Relaxed structures: Fm-3m TaN(100) on P4/nmm BaHfN2(001)

9 cells of TaN(100) on 5 of BaHfN2(001), with [01-1] along [120]; the film is strained by −1.0% and −1.0% in the plane and +0.7% along its normal. The learned potential PET-MAD placed the film on the substrate, for up to three pairs of terminations. DFT then relaxed up to 6 Å on each side of the interface, with the rest of the substrate held and the rest of the film rigid, and the same atoms of each slab alone.

The interface (30 Ba, 30 Hf, 114 N and 54 Ta atoms), relaxed in r2SCAN+rVV10:
228
Lattice="4.1228 8.2456 0 -8.2456 4.1228 0 0 0 51.2" pbc="T T F"
Ba 0.004 2.057 6.88
Ba -4.119 6.18 6.88
Ba 0.004 6.18 6.88
Ba -4.119 10.303 6.88
Ba 0.004 10.303 6.88
N -6.191 4.116 7.228
N -2.068 4.116 7.228
N 2.055 4.116 7.228
N -2.068 8.239 7.228
N 2.055 8.239 7.228
Hf -6.185 4.12 9.192
Hf -2.062 4.12 9.192
Hf 2.061 4.12 9.192
Hf -2.062 8.243 9.192
Hf 2.061 8.243 9.192
N -2.06 2.059 9.915
N -4.123 4.122 9.913
N 0 4.122 9.913
N -6.183 6.182 9.915
N -2.06 6.182 9.915
N 2.063 6.182 9.915
N -4.123 8.244 9.913
N 0 8.244 9.913
N 4.123 8.244 9.913
N -2.06 10.305 9.915
Hf -4.122 2.061 10.624
Hf 0.001 2.061 10.624
Hf -4.122 6.184 10.624
Hf 0.001 6.184 10.624
Hf -4.122 10.306 10.624
N -4.123 2.061 12.603
N 0 2.061 12.603
N -4.123 6.184 12.603
N 0 6.184 12.603
N -4.123 10.307 12.603
Ba -6.184 4.123 12.82
Ba -2.061 4.123 12.82
Ba 2.061 4.123 12.82
Ba -2.061 8.246 12.82
Ba 2.061 8.246 12.82
Ba -4.123 2.061 15.352
Ba 0 2.061 15.352
Ba -4.123 6.184 15.352
Ba 0 6.184 15.352
Ba -4.123 10.307 15.352
N -6.184 4.123 15.57
N -2.061 4.123 15.57
N 2.061 4.123 15.57
N -2.061 8.246 15.57
N 2.061 8.246 15.57
Hf -6.184 4.123 17.549
Hf -2.061 4.123 17.549
Hf 2.061 4.123 17.549
Hf -2.061 8.246 17.549
Hf 2.061 8.246 17.549
N 0 0 18.264
N -2.061 2.061 18.264
N -4.123 4.123 18.264
N 0 4.123 18.264
N -6.184 6.184 18.264
N -2.061 6.184 18.264
N 2.061 6.184 18.264
N -4.123 8.246 18.264
N 0 8.246 18.264
N -2.061 10.307 18.264
Hf -4.123 2.061 18.979
Hf 0 2.061 18.979
Hf -4.123 6.184 18.979
Hf 0 6.184 18.979
Hf -4.123 10.307 18.979
N -4.123 2.061 20.959
N 0 2.061 20.959
N -4.123 6.184 20.959
N 0 6.184 20.959
N -4.123 10.307 20.959
Ba -6.184 4.123 21.176
Ba -2.061 4.123 21.176
Ba 2.061 4.123 21.176
Ba -2.061 8.246 21.176
Ba 2.061 8.246 21.176
Ba -4.123 2.061 23.708
Ba 0 2.061 23.708
Ba -4.123 6.184 23.708
Ba 0 6.184 23.708
Ba -4.123 10.307 23.708
N -6.184 4.123 23.925
N -2.061 4.123 23.925
N 2.061 4.123 23.925
N -2.061 8.246 23.925
N 2.061 8.246 23.925
Hf -6.182 4.126 25.895
Hf -2.063 4.121 25.896
Hf -2.061 8.246 25.9
Hf 2.055 8.241 25.902
Hf -6.178 8.252 25.902
N -2.062 2.055 26.605
N -4.123 4.122 26.606
N 0.005 4.132 26.604
N -6.185 6.192 26.603
N -2.048 6.181 26.606
N 2.061 6.185 26.65
N -0.005 8.229 26.626
N 4.119 8.239 26.602
N -4.117 8.263 26.624
N -2.072 10.311 26.603
Hf 0 2.063 27.307
Hf -4.107 6.196 27.311
Hf -0.017 10.295 27.315
Hf 0.004 6.167 27.367
Hf -4.124 10.327 27.363
N 0.002 2.067 29.265
N -0.007 6.048 29.346
N -4.019 6.196 29.257
N -0.114 10.288 29.263
N -4.11 10.452 29.34
Ba -6.135 4.06 29.505
Ba 1.945 4.067 29.544
Ba -2.108 4.196 29.51
Ba -2.059 8.251 29.538
Ba 2.183 8.296 29.546
N -0.682 0.677 32.329
N -6.167 3.484 32.319
N 0.724 3.507 32.322
N -2.04 4.823 32.317
N 2.081 6.219 32.285
N -0.706 7.624 32.306
N -3.374 8.926 32.306
N -3.365 2.109 32.376
N -4.836 6.204 32.38
Ta 0.021 5.602 32.58
Ta -4.102 10.948 32.588
Ta -1.303 2.751 32.715
Ta -4.101 4.153 32.741
Ta -6.897 5.56 32.715
Ta -2.796 6.867 32.708
Ta -1.283 9.685 32.701
Ta -5.455 8.279 32.765
Ta 1.377 8.281 32.766
Ta -0.682 0.709 34.635
Ta -6.204 3.458 34.617
Ta 0.67 3.46 34.631
Ta -2.057 4.837 34.621
Ta 2.052 6.209 34.614
Ta -0.698 7.566 34.621
Ta -3.439 8.973 34.623
Ta -3.457 2.093 34.671
Ta -4.813 6.199 34.674
N 0.001 5.51 34.835
N -4.135 11.03 34.839
N -1.399 2.774 34.887
N -4.131 4.147 34.906
N -6.866 5.518 34.891
N -2.751 6.907 34.882
N -5.512 8.265 34.9
N 1.371 8.275 34.9
N -1.391 9.633 34.878
N -6.14 3.476 36.842
N 0.732 3.479 36.848
N -2.012 4.856 36.846
N 2.109 6.228 36.834
N -0.637 7.598 36.84
N -3.39 8.977 36.842
N -0.638 0.728 36.851
N -3.386 2.1 36.873
N -4.758 6.23 36.875
Ta -1.311 2.797 37.215
Ta -4.058 4.17 37.216
Ta -6.808 5.543 37.216
Ta 0.066 5.545 37.212
Ta -2.68 6.921 37.215
Ta -5.436 8.302 37.213
Ta 1.44 8.288 37.215
Ta -1.316 9.664 37.214
Ta -4.059 11.038 37.214
Ta -0.975 0.621 39.168
Ta -3.723 1.995 39.168
Ta -6.472 3.369 39.168
Ta 0.4 3.369 39.168
Ta -2.349 4.744 39.168
Ta -5.098 6.118 39.168
Ta 1.774 6.118 39.168
Ta -0.975 7.492 39.168
Ta -3.723 8.866 39.168
N -1.67 2.679 39.408
N -4.418 4.053 39.408
N -7.167 5.428 39.408
N -0.296 5.428 39.408
N -3.044 6.802 39.408
N -5.793 8.176 39.408
N 1.079 8.176 39.408
N -1.67 9.551 39.408
N -4.418 10.925 39.408
N -0.937 0.642 41.401
N -3.686 2.016 41.401
N -6.434 3.39 41.401
N 0.437 3.39 41.401
N -2.312 4.765 41.401
N -5.06 6.139 41.401
N 1.811 6.139 41.401
N -0.937 7.513 41.401
N -3.686 8.887 41.401
Ta -1.625 2.702 41.663
Ta -4.373 4.076 41.663
Ta -7.122 5.45 41.663
Ta -0.251 5.45 41.663
Ta -2.999 6.825 41.663
Ta -5.748 8.199 41.663
Ta 1.124 8.199 41.663
Ta -1.625 9.573 41.663
Ta -4.373 10.947 41.663
Ta -0.975 0.615 43.594
Ta -3.724 1.989 43.594
Ta -6.472 3.364 43.594
Ta 0.399 3.364 43.594
Ta -2.349 4.738 43.594
Ta -5.098 6.112 43.594
Ta 1.773 6.112 43.594
Ta -0.975 7.487 43.594
Ta -3.724 8.861 43.594
N -1.661 2.677 43.964
N -4.409 4.052 43.964
N -7.158 5.426 43.964
N -0.286 5.426 43.964
N -3.035 6.8 43.964
N -5.784 8.174 43.964
N 1.088 8.174 43.964
N -1.661 9.549 43.964
N -4.409 10.923 43.964

The strained slab of Fm-3m TaN(100) alone (54 N and 54 Ta atoms), relaxed in r2SCAN+rVV10:
108
Lattice="4.1228 8.2456 0 -8.2456 4.1228 0 0 0 25.6" pbc="T T F"
N -0.434 0.804 6.948
N -3.182 2.179 6.947
N -5.932 3.553 6.948
N 0.94 3.553 6.948
N -1.808 4.927 6.949
N -4.556 6.301 6.947
N 2.315 6.301 6.946
N -0.434 7.676 6.948
N -3.182 9.05 6.948
Ta -1.121 2.866 7.345
Ta -3.868 4.239 7.345
Ta -6.615 5.616 7.345
Ta 0.257 5.616 7.345
Ta -2.495 6.989 7.345
Ta -5.242 8.362 7.345
Ta 1.629 8.362 7.345
Ta -1.118 9.739 7.345
Ta -3.869 11.112 7.344
Ta -0.46 0.797 9.271
Ta -3.209 2.172 9.272
Ta -5.959 3.545 9.272
Ta 0.912 3.545 9.272
Ta -1.834 4.92 9.272
Ta -4.584 6.294 9.272
Ta 2.288 6.295 9.272
Ta -0.462 7.668 9.272
Ta -3.208 9.043 9.271
N -1.15 2.858 9.514
N -3.897 4.231 9.513
N -6.646 5.608 9.513
N 0.226 5.608 9.513
N -2.524 6.981 9.514
N -5.272 8.354 9.513
N 1.6 8.354 9.513
N -1.149 9.731 9.513
N -3.898 11.104 9.513
N -0.414 0.814 11.488
N -3.161 2.183 11.488
N -5.912 3.562 11.488
N 0.96 3.562 11.488
N -1.789 4.937 11.488
N -4.536 6.306 11.488
N 2.336 6.306 11.488
N -0.415 7.685 11.488
N -3.163 9.06 11.488
Ta -1.083 2.88 11.852
Ta -3.831 4.251 11.852
Ta -6.58 5.628 11.852
Ta 0.292 5.628 11.852
Ta -2.458 7.003 11.852
Ta -5.205 8.374 11.852
Ta 1.667 8.374 11.852
Ta -1.083 9.751 11.852
Ta -3.832 11.125 11.852
Ta -0.75 0.708 13.806
Ta -3.498 2.083 13.806
Ta -6.247 3.457 13.806
Ta 0.625 3.457 13.806
Ta -2.124 4.831 13.806
Ta -4.872 6.205 13.806
Ta 1.999 6.205 13.806
Ta -0.75 7.58 13.806
Ta -3.498 8.954 13.806
N -1.445 2.767 14.047
N -4.193 4.141 14.047
N -6.942 5.515 14.047
N -0.07 5.515 14.047
N -2.819 6.89 14.047
N -5.568 8.264 14.047
N 1.304 8.264 14.047
N -1.445 9.638 14.047
N -4.193 11.012 14.047
N -0.712 0.729 16.04
N -3.461 2.104 16.04
N -6.209 3.478 16.04
N 0.662 3.478 16.04
N -2.086 4.852 16.04
N -4.835 6.226 16.04
N 2.036 6.226 16.04
N -0.712 7.601 16.04
N -3.461 8.975 16.04
Ta -1.4 2.789 16.301
Ta -4.148 4.164 16.301
Ta -6.897 5.538 16.301
Ta -0.025 5.538 16.301
Ta -2.774 6.912 16.301
Ta -5.522 8.287 16.301
Ta 1.349 8.287 16.301
Ta -1.4 9.661 16.301
Ta -4.148 11.035 16.301
Ta -0.75 0.703 18.232
Ta -3.498 2.077 18.232
Ta -6.247 3.451 18.232
Ta 0.624 3.451 18.232
Ta -2.124 4.826 18.232
Ta -4.873 6.2 18.232
Ta 1.999 6.2 18.232
Ta -0.75 7.574 18.232
Ta -3.498 8.948 18.232
N -1.435 2.765 18.602
N -4.184 4.139 18.602
N -6.933 5.513 18.602
N -0.061 5.513 18.602
N -2.81 6.888 18.602
N -5.558 8.262 18.602
N 1.313 8.262 18.602
N -1.435 9.636 18.602
N -4.184 11.011 18.602
